Relaxed surfaces of Se6Sb4Te3 (P-3m1)

Miller indices refer to the conventional cell with roughly a = 8.1 Å, c = 14.2 Å. A slab's termination, or an adsorbate's site, needn't be the most stable one. Unless it was free, the lattice is the bulk crystal's, which may come from another functional.

A (0001) slab (8 Sb, 12 Se and 6 Te atoms), relaxed in r2SCAN+rVV10 with the first 12 atoms held:
26
Lattice="8.0679 0 0 -4.034 6.987 0 0 0 25.4754" pbc="T T F"
Se 0 2.338 11.489
Se 4.034 2.329 11.486
Se -2.01 5.818 11.489
Se 2.01 5.818 11.489
Sb 2.014 1.163 13.029
Sb 6.054 1.163 13.029
Sb 0 4.658 13.039
Sb 4.034 4.661 13.029
Se 0 0 14.911
Se 4.034 0 14.911
Se -2.017 3.494 14.911
Se 2.017 3.494 14.911
Te 0 2.44 7.123
Te -1.92 5.767 7.123
Te 1.92 5.767 7.123
Te 2.092 1.208 8.368
Te 5.976 1.208 8.368
Te 4.034 4.571 8.368
Sb 0 2.329 16.791
Sb 4.034 2.329 16.778
Sb -2.017 5.822 16.791
Sb 2.017 5.822 16.791
Se 2.011 1.161 18.324
Se 6.057 1.161 18.324
Se 0 4.658 18.331
Se 4.034 4.665 18.324

A (02-23) slab (32 Sb, 48 Se and 24 Te atoms), relaxed in r2SCAN+rVV10 with the first 52 atoms held:
104
Lattice="8.0679 0 0 -4.034 35.457 0 0 0 23.1123" pbc="T T F"
Sb 0 4.263 9.98
Sb 4.034 4.273 9.977
Se 2.01 6.199 9.999
Se 6.058 6.199 9.999
Sb -2.014 21.999 9.973
Sb 2.014 21.999 9.973
Se 0 23.935 10.01
Se 4.034 23.933 10.001
Te 4.034 27.749 9.958
Se 2.017 2.065 10.147
Se 6.051 2.065 10.147
Te 1.923 10.116 10.089
Te 6.145 10.116 10.089
Se 0 19.794 10.147
Se 4.034 19.794 10.147
Te -1.923 29.471 10.206
Te 1.923 29.471 10.206
Te 4.034 11.839 10.337
Se 0 15.652 10.285
Se 4.034 15.655 10.293
Sb 2.014 17.589 10.322
Sb 6.054 17.589 10.322
Se -2.01 33.388 10.295
Se 2.01 33.388 10.295
Sb 0 35.324 10.315
Sb 4.034 35.314 10.317
Sb 2.02 6.335 12.791
Sb 6.048 6.335 12.791
Se 0 8.269 12.819
Se 4.034 8.272 12.828
Te 0 12.085 12.775
Sb 0 24.057 12.798
Sb 4.034 24.067 12.795
Se -2.01 25.993 12.817
Se 2.01 25.993 12.817
Te -1.923 29.91 12.906
Te 1.923 29.91 12.906
Se 0 4.13 12.965
Se 4.034 4.13 12.965
Te 2.111 13.808 13.024
Te 5.957 13.808 13.024
Se -2.017 21.859 12.965
Se 2.017 21.859 12.965
Sb 2.02 1.926 13.139
Sb 6.048 1.926 13.139
Se 2.024 17.725 13.113
Se 6.043 17.725 13.113
Sb 0 19.651 13.135
Sb 4.034 19.661 13.132
Se 0 35.446 13.102
Se 4.034 35.449 13.111
Te 4.034 31.633 13.155
Te 0 27.461 6.924
Te 4.034 7.84 7.224
Se 0 0.016 7.44
Se 4.034 0.033 7.417
Sb 2.018 1.977 7.433
Sb 6.05 1.977 7.433
Se 0 4.086 7.414
Se 4.034 4.073 7.404
Te 1.959 9.603 7.403
Te 6.109 9.603 7.403
Se 2.022 17.745 7.443
Se 6.046 17.745 7.443
Sb 0 19.672 7.425
Sb 4.034 19.718 7.434
Se -2.013 21.808 7.413
Se 2.013 21.808 7.413
Sb -2.024 33 7.638
Sb 2.024 33 7.638
Sb 0 15.241 7.659
Sb 4.034 15.171 7.671
Se 0 31.285 7.741
Se 4.034 31.297 7.672
Se 1.991 13.514 7.911
Se 6.077 13.514 7.911
Te -2.19 26.277 7.882
Te 2.19 26.277 7.882
Se 2.043 10.41 15.201
Se 6.025 10.41 15.201
Te -2.19 33.104 15.23
Te 2.19 33.104 15.23
Sb 0 8.753 15.442
Se 0 28.096 15.371
Se 4.034 28.084 15.441
Sb 4.034 8.684 15.454
Sb -2.024 26.381 15.474
Sb 2.024 26.381 15.474
Se 2.021 2.116 15.699
Se 6.047 2.116 15.699
Sb 0 4.206 15.678
Sb 4.034 4.252 15.687
Se 2.012 6.179 15.67
Se 6.056 6.179 15.67
Te 2.075 14.321 15.709
Te 5.993 14.321 15.709
Se 4.034 19.838 15.699
Se 0 19.851 15.708
Sb -2.016 21.948 15.68
Sb 2.016 21.948 15.68
Se 0 23.892 15.695
Se 4.034 23.909 15.672
Te 0 16.085 15.888
Te 0 31.92 16.189

A (01-13) slab (24 Sb, 36 Se and 18 Te atoms), relaxed in r2SCAN+rVV10 with the first 37 atoms held:
78
Lattice="8.0679 0 0 -4.034 25.3737 0 0 0 27.1567" pbc="T T F"
Se 0 9.626 11.077
Se 4.034 9.631 11.085
Sb 0 0.861 11.521
Sb 4.034 0.869 11.515
Te 0 17.936 11.486
Sb 2.02 7.793 11.695
Sb 6.048 7.793 11.695
Te -2.111 16.229 11.825
Te 2.111 16.229 11.825
Se -2.01 24.411 12.142
Se 2.01 24.411 12.142
Se 0 5.772 12.594
Se 4.034 5.772 12.594
Se 2.024 12.507 13.046
Se 6.043 12.507 13.046
Te -1.923 20.688 13.363
Te 1.923 20.688 13.363
Sb 2.02 3.751 13.493
Sb 6.048 3.751 13.493
Sb 0 10.683 13.667
Sb 4.034 10.675 13.673
Te 4.034 18.981 13.703
Se 0 1.918 14.111
Se 4.034 1.913 14.103
Se 2.017 8.658 14.563
Se 6.051 8.658 14.563
Se 0 15.403 15.022
Se 4.034 15.398 15.015
Te 4.034 23.708 15.423
Sb 0 6.641 15.453
Sb 4.034 6.633 15.459
Sb -2.014 13.565 15.632
Sb 2.014 13.565 15.632
Te -1.923 22.001 15.763
Te 1.923 22.001 15.763
Se 2.01 4.809 16.079
Se 6.058 4.809 16.079
Se 0 3.913 7.249
Se 4.034 3.897 7.254
Sb 2.024 1.952 8.016
Sb 6.044 1.952 8.016
Se 4.034 0.114 8.719
Se 0 0.098 8.759
Se 2.025 6.897 9.05
Se 6.043 6.897 9.05
Te -2.101 14.88 9.443
Te 2.101 14.88 9.443
Sb 0 5.055 9.57
Sb 4.034 5.064 9.58
Sb -2.025 23.188 9.747
Sb 2.025 23.188 9.747
Te 0 13.18 9.811
Se 4.034 21.598 10.343
Se 0 21.605 10.42
Se 2.012 2.938 10.496
Se 6.056 2.938 10.496
Se 0 11.517 16.628
Se -1.996 18.198 16.571
Se 1.996 18.198 16.571
Se 4.034 11.484 16.683
Sb 4.034 16.734 17.326
Te 1.941 1.175 17.401
Te 6.127 1.175 17.401
Sb 0 16.63 17.39
Sb 2.01 9.375 17.579
Sb 6.058 9.375 17.579
Te 0 24.813 17.687
Se 0 7.538 18.128
Se 4.034 7.538 18.083
Se -2.005 14.357 18.398
Se 2.005 14.357 18.398
Sb 0 12.704 19.043
Sb 4.034 12.275 19.236
Te 4.034 4.178 19.482
Te 1.932 2.47 19.806
Te 6.136 2.47 19.806
Se 2.067 10.498 19.918
Se 6.001 10.498 19.918

A (01-12) slab (24 Sb, 36 Se and 18 Te atoms), relaxed in r2SCAN+rVV10 with the first 31 atoms held:
78
Lattice="8.0679 0 0 0 19.9933 0 0 0 28.8103" pbc="T T F"
Te 2.111 15.288 11.673
Te 5.957 15.288 11.673
Te 0 17.028 11.676
Se 2.024 11.397 12.137
Se 6.043 11.397 12.137
Sb 0 9.487 12.386
Sb 4.034 9.478 12.391
Se 2.017 7.325 12.866
Se 6.051 7.325 12.866
Sb 0 5.173 13.341
Sb 4.034 5.163 13.346
Se 2.01 3.253 13.595
Se 6.058 3.253 13.595
Te 4.034 17.616 14.056
Te 1.923 19.356 14.059
Te 6.145 19.356 14.059
Se 0 13.848 14.645
Se 4.034 13.844 14.637
Sb 2.014 11.925 14.881
Sb 6.054 11.925 14.881
Se 0 9.767 15.364
Se 4.034 9.767 15.364
Sb 2.014 7.609 15.848
Sb 6.054 7.609 15.848
Se 0 5.686 16.084
Se 4.034 5.69 16.092
Te 1.923 0.178 16.67
Te 6.145 0.178 16.67
Te 4.034 1.918 16.673
Se 2.01 16.281 17.134
Se 6.058 16.281 17.134
Se 1.98 6.65 7.224
Se 6.088 6.65 7.224
Sb 0 4.791 7.502
Sb 4.034 4.37 7.586
Se 2.036 2.548 7.901
Se 6.032 2.548 7.901
Sb 4.034 0.052 8.469
Sb 0 19.946 8.508
Se 2.038 18.365 9.001
Se 6.03 18.365 9.001
Te 0 12.713 9.058
Te 2.099 14.455 9.067
Te 5.969 14.455 9.067
Se 0 9.152 9.621
Se 4.034 9.166 9.584
Sb 2.025 7.266 9.767
Sb 6.043 7.266 9.767
Se 0 5.024 10.147
Se 4.034 4.986 10.182
Sb 2.021 2.784 10.662
Sb 6.047 2.784 10.662
Se 0 0.893 10.995
Se 4.034 0.888 10.991
Sb 0 14.372 17.519
Sb 4.034 14.386 17.519
Se 2.017 12.158 18.029
Se 6.051 12.158 18.029
Sb 0 9.888 18.44
Sb 4.034 9.875 18.45
Se 2.019 7.987 18.622
Se 6.049 7.987 18.622
Te 2.097 4.159 19.292
Te 5.971 4.159 19.292
Te 0 2.406 19.441
Se 0 18.728 19.365
Se 4.034 18.732 19.46
Sb 2.027 17.051 19.711
Sb 6.041 17.051 19.711
Se 0 14.571 20.328
Se 4.034 14.597 20.294
Sb 2.014 12.587 20.651
Sb 6.054 12.587 20.651
Se 4.034 10.532 20.981
Se 0 10.56 20.982
Te 0 6.897 21.741
Te 2.1 5.157 21.836
Te 5.968 5.157 21.836
